Relaxed surfaces of Ac2Ge2O7 (P21/c)

Miller indices refer to the conventional cell with roughly a = 7.2 Å, b = 7.2 Å, c = 13.8 Å, beta = 108.8°. A slab's termination, or an adsorbate's site, needn't be the most stable one. Unless it was free, the lattice is the bulk crystal's, which may come from another functional.

A (10-1) slab (16 Ac, 16 Ge and 56 O atoms), relaxed in r2SCAN:
88
Lattice="7.1073 0 0 0 13.2463 0 0 0 29.5173" pbc="T T F"
O 3.782 3.026 7.891
O 5.338 0.587 8.182
O 6.967 11.238 8.298
Ge 4.17 1.716 8.935
O 6.325 6.38 9.037
O 1.276 9.093 8.98
Ge 5.895 12.387 9.023
O 1.579 4.54 9.125
Ac 4.077 5.065 9.097
O 3.751 7.573 9.055
Ac 5.943 9.034 9.287
O 2.729 0.859 9.509
O 4.573 11.398 9.632
Ac 2.026 11.514 9.837
Ge 0.483 5.625 9.94
Ge 2.404 8.213 9.951
Ac 0.744 2.293 10.102
O 5.126 2.604 10.19
O 7.003 13.071 10.271
O 1.516 6.864 10.77
O 2.975 9.406 11.105
O 7.025 4.634 11.296
O 6.967 10.165 11.363
O 4.039 5.305 11.59
O 5.612 7.818 11.709
O 2.312 2.968 12.183
O 1.941 12.06 12.435
O 7.049 1.621 12.471
O 4.32 0.525 12.569
Ge 4.787 6.504 12.601
Ge 6.548 9.035 12.648
Ac 6.389 12.411 12.606
Ac 4.871 3.098 12.651
Ac 1.292 5.748 13.25
Ge 1.253 2.328 13.411
O 0.788 8.262 13.386
Ge 3.02 13.038 13.438
O 3.488 7.212 13.559
Ac 2.825 9.683 13.574
O 5.509 9.993 13.689
O 5.874 5.806 13.768
O 2.048 1.021 14.326
O 0.536 3.536 14.421
O 3.562 11.998 14.736
O 3.545 4.171 14.781
O 6.571 12.633 15.097
O 5.06 1.902 15.191
O 1.234 10.363 15.749
O 1.599 6.176 15.828
Ac 4.282 6.486 15.943
O 3.62 8.957 15.958
Ge 5.854 0.595 16.106
Ge 4.087 3.131 16.079
O 6.319 7.907 16.131
Ac 5.815 10.421 16.267
O 2.788 2.398 16.949
Ac 0.718 3.758 16.912
Ge 0.559 7.134 16.869
Ge 2.321 9.665 16.916
Ac 2.236 13.071 16.867
O 0.058 1.301 17.046
O 5.166 4.109 17.082
O 4.795 13.201 17.334
O 1.496 8.351 17.808
O 3.069 10.864 17.927
O 0.14 6.004 18.154
O 0.082 11.535 18.222
O 4.133 6.763 18.412
O 5.592 9.305 18.747
O 0.105 3.098 19.246
O 1.981 0.319 19.327
Ac 6.363 0.63 19.415
Ge 4.703 7.956 19.566
Ge 6.625 10.544 19.578
Ac 5.081 4.655 19.68
O 2.535 4.771 19.886
O 4.379 2.064 20.008
Ac 1.164 7.135 20.231
Ac 3.031 11.104 20.42
O 5.529 11.629 20.392
Ge 1.213 3.782 20.494
O 5.832 7.076 20.537
O 3.356 8.596 20.463
O 0.782 9.789 20.48
Ge 2.937 1.206 20.583
O 0.14 4.931 21.22
O 1.769 2.336 21.335
O 3.325 13.143 21.626

A (001) slab (8 Ac, 8 Ge and 28 O atoms), relaxed in r2SCAN:
44
Lattice="7.0722 0 0 0 7.1073 0 0 0 27.6177" pbc="T T F"
O 2.432 3.366 7.957
O 5.163 4.925 8.439
O 2.692 6.698 8.452
O 7.051 1.828 8.558
Ac 4.559 2.486 8.764
Ac 0.312 6.388 8.836
Ge 1.238 2.917 9.105
Ge 4.016 5.969 9.258
O 5.086 0.148 9.868
O 0.627 4.268 10.041
O 2.343 2.012 10.269
O 3.433 5.07 10.729
O 5.174 2.828 11.081
O 0.674 6.957 11.217
Ge 1.768 1.163 11.703
Ge 4.464 4.189 11.882
Ac 5.526 0.732 12.381
Ac 1.141 4.709 12.527
O 3.017 0.479 12.689
O 0.747 2.211 12.659
O 5.635 5.215 12.689
O 3.384 3.645 13.141
O 6.995 0.091 14.477
O 4.744 1.661 14.929
O 0.29 4.032 14.929
O 2.559 5.765 14.959
Ac 2.166 1.155 15.09
Ac 4.853 4.285 15.236
Ge 5.915 0.636 15.736
Ge 1.539 4.717 15.915
O 2.633 3.404 16.4
O 5.205 6.382 16.537
O 6.947 1.516 16.889
O 0.964 5.566 17.349
O 2.68 0.715 17.577
O 5.293 3.701 17.75
Ge 6.363 2.416 18.36
Ge 2.069 6.47 18.513
Ac 2.995 2.835 18.781
Ac 5.82 6.04 18.854
O 3.328 5.382 19.059
O 5.216 1.371 19.179
O 0.615 3.144 19.165
O 0.875 6.92 19.66

A (010) slab (16 Ac, 16 Ge and 56 O atoms), relaxed in r2SCAN with the first 48 atoms held:
88
Lattice="7.0722 0 0 -2.7372 12.9604 0 0 0 31.6471" pbc="T T F"
O 4.376 7.11 12.216
O -2.111 10.292 12.246
O 6.446 2.669 12.294
O -0.041 5.85 12.324
O 2.016 8.529 12.784
Ge -1.071 11.607 12.769
Ac -0.513 8.289 12.988
O 4.807 0.415 13.086
O 2.076 2.084 13.5
Ge 3.281 7.591 13.513
Ac 2.716 10.911 13.592
O 0.108 10.838 13.828
O -2.198 12.591 13.768
O 5.013 4.358 14.265
O 2.707 6.111 14.325
Ac 0.548 4.431 14.501
Ge 1.113 1.11 14.58
O 4.243 8.564 14.593
O -0.098 6.895 15.007
Ac 4.392 1.809 15.105
O -0.151 2.049 15.309
Ge 3.833 5.127 15.324
O 2.793 3.811 15.848
O 1.542 9.149 15.799
O 2.127 12.33 15.769
O 2.208 0.63 15.878
Ge 0.502 7.833 16.323
O 4.486 10.912 16.338
Ac -0.057 11.151 16.542
O 4.433 6.065 16.64
O 0.092 4.396 17.054
Ac 3.787 8.53 17.146
Ge 3.222 11.85 17.067
O 1.628 6.85 17.322
O -0.677 8.603 17.382
O 4.227 2.123 17.819
O 6.533 0.37 17.879
Ac 1.619 2.049 18.055
Ge 1.054 5.37 18.134
O 2.26 10.876 18.147
O -0.472 12.545 18.561
Ac 4.848 4.671 18.659
Ge 5.406 1.353 18.878
O 2.319 4.432 18.863
O 4.376 7.11 19.323
O 6.446 2.669 19.401
O -0.041 5.85 19.431
O -2.111 10.292 19.353
O 0.41 8.83 8.204
O 1.848 12.317 8.675
O 4.477 10.968 9.221
Ac -0.044 11.002 9.329
Ge -0.151 7.7 9.371
O 5.462 6.736 9.464
Ge 3.104 11.922 9.775
O 1.359 6.903 10.041
O 0.201 4.162 10.092
Ac 3.796 8.741 10.342
O -0.666 8.906 10.612
O 6.422 0.43 10.661
O 4.086 2.28 10.931
O 2.312 10.764 10.91
Ge 1.053 5.4 10.961
Ac 1.605 2.112 11.099
Ac 4.998 4.704 11.276
O -0.52 12.51 11.393
O 2.481 4.595 11.541
Ge 5.345 1.389 11.749
Ge -1.01 11.571 19.898
O 1.854 8.366 20.106
O 4.855 0.45 20.254
Ac -0.663 8.257 20.371
Ac 2.73 10.849 20.548
O 2.023 2.197 20.737
Ge 3.282 7.56 20.686
O 0.249 10.681 20.716
O 5.001 4.054 21.035
O -2.087 12.53 20.987
Ac 0.539 4.219 21.305
O 2.976 6.057 21.606
O 4.134 8.798 21.555
Ge 1.231 1.039 21.872
O -1.127 6.225 22.183
Ac 4.379 1.958 22.318
Ge 4.486 5.26 22.276
O -0.142 1.992 22.426
O 2.487 0.643 22.972
O 3.925 4.13 23.443

A (10-2) slab (16 Ac, 16 Ge and 56 O atoms), relaxed in r2SCAN:
88
Lattice="7.1073 0 0 0 16.2541 0 0 0 27.2648" pbc="T T F"
O 2.682 4.61 8.056
O 0.872 12.737 8.056
O 0.02 3.292 8.472
O 3.533 11.419 8.472
Ac 4.998 4.755 8.616
Ac 5.663 12.882 8.616
Ge 1.293 4.401 9.043
Ge 2.261 12.528 9.043
O 4.529 2.426 9.361
O 6.132 10.553 9.361
O 0.302 5.723 9.615
O 3.251 13.85 9.615
O 4.02 6.886 9.655
O 6.641 15.014 9.655
O 2.099 0.771 9.94
Ac 6.784 1.346 9.949
O 1.454 8.898 9.94
Ac 3.877 9.474 9.949
Ge 3.136 2.117 10.364
Ge 0.418 10.245 10.364
O 1.972 3.486 10.504
O 1.581 11.614 10.504
O 4.973 4.848 11.152
O 5.688 12.975 11.152
Ge 4.08 6.414 11.348
Ge 6.581 14.542 11.348
Ac 0.565 7.216 11.683
Ac 2.989 15.343 11.683
O 3.62 1.789 12.017
O 6.561 2.591 12.037
O 5.084 7.694 11.975
O 7.041 9.916 12.017
O 4.1 10.718 12.037
O 5.577 15.821 11.975
O 2.637 5.987 12.173
O 0.917 14.114 12.173
Ge 5.787 4.066 12.544
Ge 4.874 12.193 12.544
O 7.094 5.119 13.035
O 3.567 13.246 13.035
Ac 2.122 3.592 13.261
Ac 1.431 11.72 13.261
O 1.136 0.812 13.405
O 2.418 8.939 13.405
O 4.69 3.866 13.859
O 5.971 11.993 13.859
Ac 5.676 1.085 14.004
Ac 4.985 9.212 14.004
O 0.013 7.685 14.23
O 3.54 15.812 14.23
Ge 2.234 0.611 14.721
Ge 1.32 8.738 14.721
O 4.47 6.818 15.092
O 6.191 14.945 15.092
O 3.008 2.087 15.228
O 0.067 2.889 15.248
O 0.546 10.214 15.228
O 3.487 11.016 15.248
O 2.024 5.11 15.29
O 1.53 13.237 15.29
Ac 6.542 5.589 15.582
Ac 4.119 13.716 15.582
Ge 3.027 6.39 15.917
Ge 0.526 14.517 15.917
O 2.134 7.956 16.113
O 1.419 16.083 16.113
O 5.526 1.191 16.76
O 5.135 9.318 16.76
Ge 6.69 2.56 16.901
Ge 3.971 10.687 16.901
Ac 3.23 3.331 17.316
O 5.653 3.906 17.325
Ac 0.323 11.458 17.316
O 5.008 12.033 17.325
O 3.087 5.918 17.61
O 6.805 7.081 17.65
O 0.467 14.045 17.61
O 3.856 15.208 17.65
O 0.976 2.251 17.904
O 2.578 10.378 17.904
Ge 4.847 0.276 18.221
Ge 5.814 8.403 18.221
Ac 2.11 8.05 18.649
Ac 1.444 16.177 18.649
O 3.574 1.385 18.793
O 7.087 9.512 18.793
O 6.236 0.067 19.209
O 4.425 8.194 19.209
